Relaxed structures from a DFT study of an O vacancy near the interface of amorphous HfO2 on amorphous Al2O3

They can include metastable forms and reference structures, such as a clean host or a free molecule. Learned potentials proposed many of the starting structures, and made any amorphous part.

A reaction's end (Al52H2Hf40O157), relaxed in r2SCAN:
251
Lattice="11 0 0 0 11 0 0 0 23.3476" pbc="T T T"
Al 3.313 7.175 0.028
O 0.771 4.527 0.159
Hf 0.067 6.566 0.256
Hf 1.202 9.513 0.344
O 2.432 0.181 0.548
Hf 4.699 2.315 0.462
O 9.689 3.087 0.521
O 3.763 5.464 0.536
O 7.144 7.289 0.655
Hf 8.183 1.857 0.825
Hf 4.527 10.002 0.976
Hf 8.092 8.974 1.104
O 1.762 7.616 1.173
O 10.073 8.245 1.156
O 4.438 7.839 1.329
O 8.619 0.005 1.499
O 7.503 4.993 1.595
O 1.003 1.949 1.691
Hf 5.374 5.83 1.846
O 6.33 9.855 1.799
O 4.419 1.165 2.026
O 5.075 3.775 1.971
O 10.209 5.657 2.02
Hf 0.086 3.781 2.159
O 0.895 9.867 2.361
O 7.073 1.779 2.631
O 3.455 9.94 2.662
Hf 2.353 0.724 2.764
O 1.663 4.419 3.041
Hf 2.907 8 3.07
Hf 10.678 8.339 3.153
O 8.447 9.043 3.179
Hf 8.44 5.265 3.345
O 3.919 6.285 3.324
Hf 7.381 10.905 3.386
O 9.552 3.482 3.532
O 6.598 6.46 3.498
Hf 5.288 2.634 3.668
O 1.188 7.181 3.695
O 3.477 1.83 4.141
O 9.423 6.964 4.179
O 7.088 3.967 4.346
O 1.253 0.856 4.445
O 8.966 0.557 4.497
O 4.506 4.226 4.613
Hf 2.606 5.164 4.607
Hf 7.458 7.933 4.731
O 6.35 9.745 4.728
Hf 8.393 2.509 5.048
O 3.2 8.511 4.963
O 10.772 9.154 4.981
O 6.451 1.542 5.141
Hf 10.765 0.1 5.489
O 1.896 3.511 5.556
Hf 5.713 5.555 5.626
O 7.748 6.045 5.746
O 5.754 7.581 5.866
O 1.309 6.047 6.032
Hf 4.627 9.27 6.023
O 4.162 0.248 6.07
Hf 2.621 1.626 6.093
O 10.034 5.064 6.109
Hf 10.509 7.168 6.083
O 10.286 2.084 6.184
O 8.581 8.594 6.221
O 3.805 5.848 6.47
O 1.412 0.009 6.829
O 8.089 3.159 6.907
O 4.323 2.795 6.97
Hf 0.614 4.108 6.992
Hf 5.644 1.221 7.165
O 0.894 8.2 7.307
O 9.893 10.614 7.415
O 7.718 0.804 7.496
O 6.27 5.006 7.506
Hf 8.409 5.094 7.483
Hf 2.53 6.947 7.649
Hf 7.912 9.816 7.579
O 5.869 10.101 7.675
O 1.591 2.419 7.82
O 3.679 8.69 7.834
O 9.584 6.896 7.854
Hf 9.409 1.783 8.081
O 10.056 3.79 8.418
O 1.464 5.321 8.378
Hf 0.643 9.926 8.357
Hf 4.85 4.032 8.576
O 3.863 0.777 8.666
O 5.993 2.364 8.876
O 4.094 5.9 9.274
O 10.994 0.814 9.36
O 8.367 9.191 9.358
Hf 4.267 9.907 9.417
O 8.359 5.456 9.54
Hf 2.201 1.656 9.6
O 3.166 3.517 9.645
O 2.113 10.325 9.75
O 2.175 7.304 9.882
Hf 9.422 7.3 9.86
O 10.962 8.677 9.909
O 8.833 2.157 9.986
O 5.771 8.434 10
Hf 2.15 5.223 10.261
O 5.859 10.925 10.397
Hf 9.574 4.017 10.518
O 0.785 3.752 10.56
O 5.603 3.977 10.747
Hf 5.59 1.88 10.811
Hf 4.53 7.106 10.852
O 10.528 6.012 11.005
Hf 7.239 9.574 11.059
O 3.704 1.533 11.217
O 3.611 8.917 11.228
Hf 10.206 0.804 11.281
Hf 1.493 8.85 11.333
O 8.382 7.837 11.495
O 1.287 1.414 11.584
O 8.285 0.2 11.75
O 8.246 4.413 12.046
Al 6.523 4.732 11.995
O 3.15 5.954 11.957
O 6.14 6.469 11.995
O 10.161 2.666 12.1
O 10.978 10.085 12.104
Al 0.876 3.136 12.233
O 6.511 1.982 12.608
Al 2.751 1.146 12.694
Al 10.717 6.228 12.771
O 1.079 7.419 12.828
Al 7.478 7.291 12.96
O 6.811 9.038 12.981
O 0.641 4.737 13.114
Al 8.15 1.289 13.298
O 2.085 10.448 13.261
O 4.302 0.434 13.445
O 2.245 2.854 13.385
O 9.039 6.289 13.575
Al 2.691 6.595 13.599
O 9.841 0.725 13.679
O 6.5 4.507 13.789
Al 0.326 10.657 13.894
Al 5.645 1.333 14.035
Al 8.289 4.506 14
O 3.504 8.165 14.027
O 8.608 2.782 14.286
O 4.311 5.83 14.296
Al 3.566 9.973 14.253
O 7.065 0.371 14.469
Al 1.489 4.087 14.691
O 6.738 7.278 14.73
Al 6.823 9.613 14.665
Al 5.095 4.359 14.824
Al 10.193 2.103 14.937
O 0.828 1.203 14.959
Al 4.884 7.431 14.986
O 5.127 2.554 15.15
O 1.936 5.836 15.089
O 10.8 9.624 15.226
O 5.162 9.472 15.308
O 10.801 3.807 15.367
O 8.211 9.126 15.649
O 3.134 10.903 15.728
O 8.343 5.214 15.832
Al 8.202 7.248 15.892
Al 2.2 1.388 16.039
O 2.407 3.247 16.005
O 9.985 7.052 16.206
O 9.553 1.222 16.328
H 4.94 4.381 16.398
Al 10.238 5.184 16.444
Al 9.269 10.412 16.378
Al 0.041 8.448 16.516
O 4.407 7.193 16.668
Al 2.276 6.25 16.831
Al 5.397 2.492 17.003
Al 4.38 10.37 16.967
O 1.634 7.927 17.153
O 5.302 0.808 17.35
O 7.141 2.986 17.262
O 0.727 5.494 17.365
Al 8.355 1.701 17.513
Al 7.688 4.76 17.483
H 6.085 5.179 17.482
O 7.401 7.135 17.529
O 10.319 9.696 17.646
O 7.952 10.99 17.604
O 2.522 1.591 17.745
Al 2.561 3.434 17.808
Al 5.65 7.621 17.83
O 9.562 4.431 17.962
O 3.184 5.247 18.013
O 5.521 9.35 17.992
O 2.973 10.1 18.158
O 4.415 3.229 18.431
Al 4.904 5.042 18.583
Al 2.14 8.689 18.678
Al 6.833 10.277 18.714
O 1.18 3.554 18.962
Al 0.184 5.059 19.049
O 8.986 2.104 19.09
Al 2.711 0.531 19.228
Al 10.702 10.411 19.227
O 7.704 5.18 19.251
O 5.347 6.675 19.268
Al 8.029 7.019 19.356
O 0.869 0.672 19.529
O 9.747 6.979 19.544
O 7.611 8.89 19.537
Al 8.842 3.858 19.663
O 0.712 9.04 19.677
O 3.067 7.945 19.949
O 1.124 6.285 19.972
O 6.695 0.445 20.118
Al 1.036 2.324 20.219
O 2.783 2 20.296
O 5.373 4.483 20.325
Al 4.003 3.228 20.399
O 9.467 10.841 20.391
Al 8.248 1.305 20.546
Al 0.044 7.612 20.476
O 3.797 10.656 20.521
O 10.316 4.236 20.561
Al 2.702 6.328 20.779
O 7.894 3.075 20.966
Al 5.755 6.145 21.044
O 2.991 4.547 21.123
O 7.298 7.037 21.1
Al 3.986 8.909 21.155
Al 5.276 0.344 21.273
Al 7.248 8.776 21.258
O 5.1 2.275 21.428
O 5.658 9.409 21.598
Al 6.408 3.527 21.691
O 4.326 6.998 21.744
O 0.501 2.426 21.922
Al 9.564 10.667 22.141
O 0.11 8.134 22.188
O 8.467 1.02 22.329
Al 10.395 3.884 22.371
O 1.947 6.364 22.428
O 6.397 5.136 22.466
O 8.421 9.345 22.452
O 9.465 5.561 22.727
O 3.117 8.991 22.787
Al 2.519 4.582 22.903
O 0.096 10.987 22.901
O 5.156 0.431 23.047
O 2.837 2.819 23.236
Al 1.362 1.566 23.299
O 6.626 2.749 23.335
Al 7.803 5.774 23.345

A reaction's end (Al52H2Hf40O157), relaxed in r2SCAN:
251
Lattice="11 0 0 0 11 0 0 0 23.3476" pbc="T T T"
Al 7.794 5.735 0.028
Al 3.289 7.175 0.051
O 0.751 4.517 0.171
Hf 0.042 6.558 0.265
Hf 1.178 9.515 0.334
Hf 4.705 2.28 0.449
O 2.415 0.18 0.535
O 9.662 3.088 0.53
O 3.745 5.467 0.553
O 7.111 7.257 0.654
Hf 8.173 1.839 0.801
Hf 4.507 9.993 0.996
Hf 8.058 8.953 1.081
O 1.733 7.623 1.188
O 10.034 8.229 1.151
O 4.418 7.839 1.344
O 8.599 10.981 1.455
O 7.485 4.974 1.623
O 0.993 1.952 1.689
O 6.312 9.832 1.81
Hf 5.367 5.821 1.851
O 4.412 1.131 2.013
O 5.065 3.752 1.951
O 10.182 5.643 2.026
Hf 0.07 3.778 2.166
O 0.85 9.899 2.339
O 7.061 1.766 2.6
O 3.414 9.934 2.675
Hf 2.345 0.732 2.76
O 1.646 4.43 3.046
Hf 2.886 7.993 3.088
Hf 10.65 8.377 3.14
O 8.441 9.049 3.164
O 3.902 6.279 3.321
Hf 8.44 5.267 3.369
Hf 7.381 10.902 3.375
O 6.581 6.46 3.505
O 9.548 3.482 3.551
Hf 5.297 2.631 3.658
O 1.152 7.216 3.712
O 3.485 1.835 4.131
O 9.421 6.983 4.172
O 7.083 3.954 4.348
O 1.264 0.865 4.444
O 8.976 0.558 4.474
O 4.519 4.228 4.598
Hf 2.623 5.147 4.604
Hf 7.466 7.937 4.726
O 6.35 9.745 4.715
O 3.214 8.489 4.982
O 10.767 9.173 4.98
O 6.463 1.532 5.123
Hf 8.396 2.502 5.054
Hf 10.773 0.117 5.484
O 1.908 3.506 5.555
Hf 5.728 5.554 5.619
O 7.768 6.033 5.713
O 5.777 7.582 5.882
O 1.348 6.055 6.03
Hf 4.647 9.277 6.017
O 4.178 0.252 6.06
Hf 2.64 1.629 6.1
O 10.071 5.091 6.099
Hf 10.557 7.189 6.059
O 10.294 2.088 6.174
O 8.58 8.609 6.213
O 3.83 5.84 6.47
O 1.427 0.027 6.824
O 8.112 3.181 6.905
O 4.351 2.808 6.956
Hf 0.648 4.136 6.995
Hf 5.661 1.23 7.159
O 0.932 8.218 7.297
O 9.914 10.627 7.411
O 7.745 0.824 7.459
O 6.302 5.02 7.501
Hf 8.442 5.119 7.466
Hf 2.571 6.966 7.639
Hf 7.931 9.836 7.568
O 5.89 10.124 7.667
O 1.612 2.442 7.829
O 9.616 6.93 7.834
O 3.708 8.71 7.833
Hf 9.434 1.796 8.073
O 10.089 3.811 8.392
O 1.495 5.353 8.383
Hf 0.664 9.943 8.355
O 3.86 0.802 8.642
Hf 4.89 4.035 8.57
O 6.003 2.347 8.878
O 4.128 5.907 9.263
O 0.01 0.831 9.363
O 8.405 9.241 9.354
Hf 4.284 9.949 9.408
O 8.396 5.488 9.521
Hf 2.219 1.676 9.61
O 3.215 3.523 9.668
O 2.132 10.356 9.746
Hf 9.453 7.336 9.844
O 2.254 7.337 9.889
O 0.007 8.691 9.906
O 8.869 2.192 9.973
O 5.794 8.48 9.978
Hf 2.203 5.246 10.258
O 5.87 10.967 10.387
O 0.828 3.781 10.547
Hf 9.651 4.051 10.479
O 5.687 4.002 10.689
Hf 5.613 1.911 10.85
Hf 4.537 7.157 10.822
O 10.575 6.056 10.976
Hf 7.254 9.617 11.039
O 3.649 8.973 11.229
Hf 10.204 0.847 11.285
O 3.738 1.511 11.25
Hf 1.531 8.9 11.342
O 8.412 7.89 11.48
O 1.305 1.452 11.587
O 8.257 0.275 11.741
Al 6.643 4.821 11.859
O 6.182 6.533 11.929
O 8.36 4.481 11.985
O 3.196 5.973 11.954
O 10.191 2.701 12.088
O 10.986 10.116 12.093
Al 0.893 3.182 12.229
Al 2.753 1.212 12.731
O 6.457 2.023 12.686
Al 10.744 6.272 12.748
O 1.111 7.452 12.813
Al 7.493 7.355 12.94
O 6.838 9.118 12.971
O 0.637 4.776 13.106
O 2.122 10.463 13.213
Al 8.11 1.306 13.313
O 2.251 2.912 13.377
O 6.609 4.548 13.613
O 9.066 6.356 13.562
Al 2.719 6.612 13.586
O 4.237 0.645 13.68
O 9.82 0.729 13.663
Al 8.379 4.54 13.934
Al 0.327 10.663 13.87
O 3.506 8.198 13.999
Al 5.626 1.536 14.21
O 8.622 2.806 14.253
O 4.354 5.88 14.307
Al 3.557 10.01 14.267
O 7.019 0.454 14.542
Al 1.52 4.089 14.697
O 6.748 7.316 14.673
Al 6.812 9.678 14.664
Al 5.38 4.589 14.803
O 0.843 1.192 14.902
Al 10.205 2.113 14.903
Al 4.884 7.498 14.976
O 1.983 5.831 15.065
O 10.797 9.622 15.202
O 5.151 9.473 15.29
O 5.207 2.86 15.373
O 10.834 3.79 15.355
O 8.195 9.138 15.642
O 8.462 5.178 15.802
Al 8.212 7.244 15.831
O 3.029 10.794 15.785
O 2.408 3.186 16.011
H 6.208 5.232 15.958
Al 2.162 1.336 16.06
O 9.971 7.067 16.246
O 9.577 1.217 16.295
Al 9.275 10.414 16.351
Al 10.25 5.154 16.481
Al 0.041 8.451 16.506
O 4.298 7.213 16.645
Al 2.326 6.265 16.803
Al 4.301 10.32 16.998
Al 5.432 2.438 17.189
O 1.623 7.926 17.153
O 5.261 0.752 17.298
O 7.161 2.957 17.295
Al 7.372 4.848 17.26
O 0.787 5.484 17.333
O 7.253 6.985 17.41
Al 8.405 1.699 17.495
H 5.727 4.739 17.524
O 10.315 9.705 17.624
O 7.939 10.996 17.57
O 2.462 1.537 17.771
Al 2.528 3.385 17.803
Al 5.55 7.58 17.822
O 9.73 4.391 18.025
O 3.192 5.177 17.957
O 5.483 9.312 17.969
O 2.937 10.07 18.22
O 4.334 3.127 18.529
Al 4.798 4.975 18.719
Al 2.086 8.658 18.699
Al 6.818 10.247 18.662
O 1.219 3.53 19.004
Al 0.198 5.001 19.014
O 7.649 5.135 19.045
O 9.042 2.05 19.072
Al 10.654 10.383 19.225
Al 2.642 0.5 19.281
O 5.291 6.624 19.262
Al 7.972 6.942 19.291
O 7.564 8.822 19.443
Al 8.827 3.846 19.537
O 9.671 6.979 19.545
O 0.802 0.648 19.557
O 0.656 9.007 19.682
O 1.069 6.255 19.981
O 3.024 7.913 19.965
O 6.667 0.413 20.072
Al 0.96 2.306 20.244
O 2.7 1.936 20.388
O 5.31 4.459 20.392
O 9.396 10.776 20.37
Al 8.22 1.296 20.499
Al 3.915 3.162 20.469
Al 10.974 7.578 20.474
O 3.767 10.63 20.546
O 10.271 4.171 20.565
O 7.807 3.063 20.829
Al 2.638 6.316 20.807
O 7.262 6.99 21.036
O 2.941 4.534 21.141
Al 5.714 6.13 21.084
Al 7.244 8.736 21.185
Al 3.963 8.884 21.159
Al 5.271 0.294 21.263
O 5.072 2.231 21.44
O 5.654 9.369 21.536
Al 6.385 3.505 21.67
O 4.295 6.987 21.761
O 0.472 2.412 21.958
Al 9.52 10.649 22.122
O 0.075 8.103 22.186
O 8.46 1.038 22.284
Al 10.371 3.873 22.368
O 8.372 9.322 22.423
O 6.396 5.114 22.474
O 1.922 6.359 22.456
O 9.445 5.549 22.732
O 3.104 8.982 22.796
Al 2.499 4.578 22.933
O 0.059 10.955 22.877
O 5.177 0.383 23.044
O 2.842 2.818 23.247
Al 1.363 1.571 23.3
O 6.625 2.735 23.308

A reaction's end (Al52H2Hf40O157), relaxed in r2SCAN:
251
Lattice="11 0 0 0 11 0 0 0 23.3476" pbc="T T T"
Al 7.764 5.734 0.049
Al 3.289 7.28 0.082
O 0.764 4.577 0.168
Hf 10.982 6.624 0.28
O 2.305 0.269 0.439
Hf 1.173 9.55 0.353
Hf 4.842 2.288 0.498
O 9.745 3.029 0.492
O 3.718 5.602 0.614
O 7.01 7.239 0.673
Hf 8.213 1.807 0.802
Hf 7.968 8.954 1.122
Hf 4.495 10.043 1.056
O 1.667 7.714 1.232
O 9.911 8.195 1.178
O 4.39 7.917 1.402
O 8.568 10.949 1.443
O 1.03 2.055 1.636
O 7.484 4.992 1.644
Hf 5.356 5.885 1.901
O 6.258 9.836 1.931
O 4.346 1.114 2.001
O 5.062 3.789 1.964
O 10.167 5.656 2.013
Hf 0.074 3.845 2.186
O 0.693 10.02 2.275
O 6.974 1.744 2.507
O 3.246 9.967 2.628
Hf 2.327 0.819 2.753
O 1.644 4.492 3.063
Hf 10.592 8.486 3.146
Hf 2.854 8.017 3.151
O 8.402 9.085 3.199
Hf 8.431 5.29 3.395
O 3.884 6.31 3.357
O 9.552 3.497 3.535
O 6.575 6.491 3.528
Hf 7.347 10.946 3.457
Hf 5.316 2.66 3.683
O 1.089 7.327 3.752
O 3.494 1.883 4.125
O 9.408 7.01 4.156
O 7.097 3.956 4.348
O 9.007 0.618 4.431
O 1.271 0.905 4.435
O 4.55 4.258 4.612
Hf 2.653 5.126 4.658
Hf 7.472 7.958 4.769
O 6.418 9.779 4.856
O 6.516 1.514 5.045
O 3.232 8.544 5.003
O 10.718 9.232 4.992
Hf 8.426 2.534 5.077
Hf 10.787 0.165 5.492
O 1.924 3.485 5.553
Hf 5.732 5.577 5.66
O 7.771 6.033 5.714
O 5.782 7.598 5.917
O 4.23 0.252 5.989
O 1.343 6.032 6.03
Hf 10.565 7.171 6.03
Hf 2.688 1.623 6.144
O 10.056 5.059 6.05
Hf 4.636 9.277 6.13
O 10.303 2.121 6.186
O 8.608 8.558 6.265
O 3.83 5.866 6.476
O 1.426 0.029 6.809
O 4.39 2.818 6.925
O 8.091 3.177 6.926
Hf 0.636 4.111 6.982
Hf 5.653 1.215 7.193
O 0.938 8.211 7.263
O 7.734 0.827 7.423
O 9.9 10.642 7.41
O 6.313 5.025 7.519
Hf 8.458 5.116 7.474
Hf 7.919 9.835 7.562
Hf 2.556 6.966 7.684
O 5.878 10.139 7.735
O 1.635 2.458 7.816
O 9.678 6.871 7.829
O 3.697 8.711 7.911
Hf 9.412 1.791 8.087
Hf 0.657 9.92 8.332
O 10.083 3.808 8.392
O 1.553 5.273 8.367
O 3.766 0.757 8.48
Hf 4.907 4.033 8.592
O 5.907 2.272 8.926
O 0.032 0.836 9.332
O 4.111 5.891 9.269
O 8.357 9.198 9.333
O 8.399 5.482 9.515
Hf 4.288 10.046 9.529
Hf 2.185 1.623 9.588
O 2.093 10.321 9.735
O 3.282 3.44 9.783
Hf 9.426 7.313 9.842
O 2.164 7.285 9.851
O 10.962 8.698 9.876
O 8.871 2.166 9.966
O 5.758 8.518 10.01
Hf 2.206 5.197 10.264
O 5.903 0.034 10.459
O 0.817 3.753 10.549
Hf 9.622 4.024 10.495
O 5.848 4.077 10.531
Hf 4.55 7.146 10.819
Hf 5.483 2.032 10.949
O 10.557 6.042 10.985
O 3.668 1.157 11.079
Hf 7.252 9.628 11.064
O 3.595 8.927 11.235
Hf 10.268 0.792 11.271
Hf 1.502 8.835 11.304
O 8.386 7.857 11.473
O 1.315 1.427 11.586
O 8.412 0.128 11.76
Al 6.608 4.774 11.914
O 3.163 6.001 11.926
O 8.34 4.475 12.014
O 6.149 6.504 11.954
O 10.173 2.666 12.067
O 0.055 10.083 12.107
Al 0.879 3.135 12.233
O 6.734 1.935 12.512
Al 2.816 1.123 12.679
Al 10.732 6.251 12.752
O 1.099 7.43 12.833
Al 7.486 7.314 12.942
O 6.823 9.056 12.994
O 0.66 4.758 13.104
Al 8.237 1.269 13.297
O 2.152 10.449 13.305
O 2.178 2.813 13.424
O 4.383 0.438 13.455
O 9.071 6.347 13.575
Al 2.674 6.584 13.579
O 9.932 0.734 13.672
O 6.592 4.576 13.725
Al 5.679 1.494 13.935
Al 4.893 4.024 13.924
Al 8.349 4.498 13.937
Al 0.397 10.651 13.908
O 3.586 8.108 14.02
O 8.691 2.786 14.274
O 4.266 5.662 14.26
Al 3.654 9.96 14.262
O 7.073 0.435 14.469
Al 1.523 4.089 14.693
O 6.725 7.204 14.699
Al 6.798 9.688 14.658
Al 10.263 2.095 14.943
Al 4.9 7.217 14.918
O 0.869 1.16 15.031
O 1.923 5.858 15.1
O 10.799 9.59 15.2
O 5.27 2.627 15.25
O 10.858 3.801 15.387
O 5.177 9.486 15.353
O 8.183 9.109 15.629
O 3.196 10.922 15.741
O 8.452 5.183 15.77
Al 8.199 7.234 15.827
H 6.237 5.002 15.945
Al 2.264 1.404 16.047
O 2.431 3.255 16.015
O 9.975 7.068 16.225
O 9.617 1.171 16.305
Al 9.3 10.366 16.338
Al 10.313 5.217 16.406
H 5.767 4.946 16.528
Al 0.072 8.434 16.5
O 4.324 7.029 16.61
Al 2.346 6.26 16.836
Al 5.589 2.3 16.971
Al 4.369 10.31 16.968
O 7.286 2.917 17.218
O 1.666 7.941 17.155
Al 7.846 4.65 17.355
O 0.75 5.553 17.372
O 7.287 6.982 17.431
O 5.446 0.641 17.501
Al 8.477 1.634 17.515
O 10.361 9.691 17.625
O 8.004 10.95 17.598
O 2.669 1.599 17.759
Al 2.641 3.413 17.803
Al 5.553 7.511 17.776
O 4.644 3.37 17.98
O 9.603 4.453 17.96
O 5.421 9.218 17.986
O 3.103 5.222 18.146
O 2.951 10.117 18.186
Al 6.707 10.316 18.588
Al 2.091 8.716 18.689
Al 4.706 4.885 18.829
O 1.149 3.518 18.884
Al 0.211 5.04 19.02
O 9.082 2.062 19.093
O 7.534 5.037 19.075
Al 2.747 0.565 19.25
O 5.326 6.497 19.2
Al 10.699 10.422 19.208
Al 7.894 6.98 19.263
O 7.505 8.862 19.415
O 0.886 0.678 19.526
O 9.594 6.974 19.549
Al 8.822 3.829 19.619
O 0.66 9.032 19.694
O 0.998 6.331 20.005
O 3.034 7.967 19.953
O 6.692 0.402 20.091
Al 1.004 2.343 20.178
O 2.78 2.098 20.259
O 9.445 10.773 20.379
Al 8.236 1.259 20.502
O 10.288 4.211 20.549
O 5.108 4.392 20.513
Al 10.888 7.636 20.466
O 3.765 10.705 20.564
Al 2.563 6.422 20.82
O 7.832 3.033 20.864
O 7.192 7.006 20.997
Al 5.667 6.118 21.097
Al 7.187 8.752 21.141
Al 3.714 3.208 21.163
O 2.726 4.678 21.171
Al 3.939 8.945 21.161
Al 5.309 0.302 21.293
O 5.138 2.174 21.501
O 5.619 9.391 21.524
Al 6.397 3.482 21.664
O 4.269 7.018 21.756
O 0.532 2.441 21.919
Al 9.445 10.564 22.123
O 10.973 8.192 22.189
O 8.431 0.992 22.286
Al 10.408 3.914 22.368
O 6.415 5.103 22.429
O 8.279 9.283 22.437
O 1.886 6.524 22.499
O 9.423 5.551 22.738
O 3.112 9.046 22.817
O 10.93 10.973 22.933
O 3.221 3.092 22.981
Al 2.486 4.758 22.989
O 5.261 0.36 23.094
Al 0.986 1.417 23.314
O 6.711 2.781 23.321
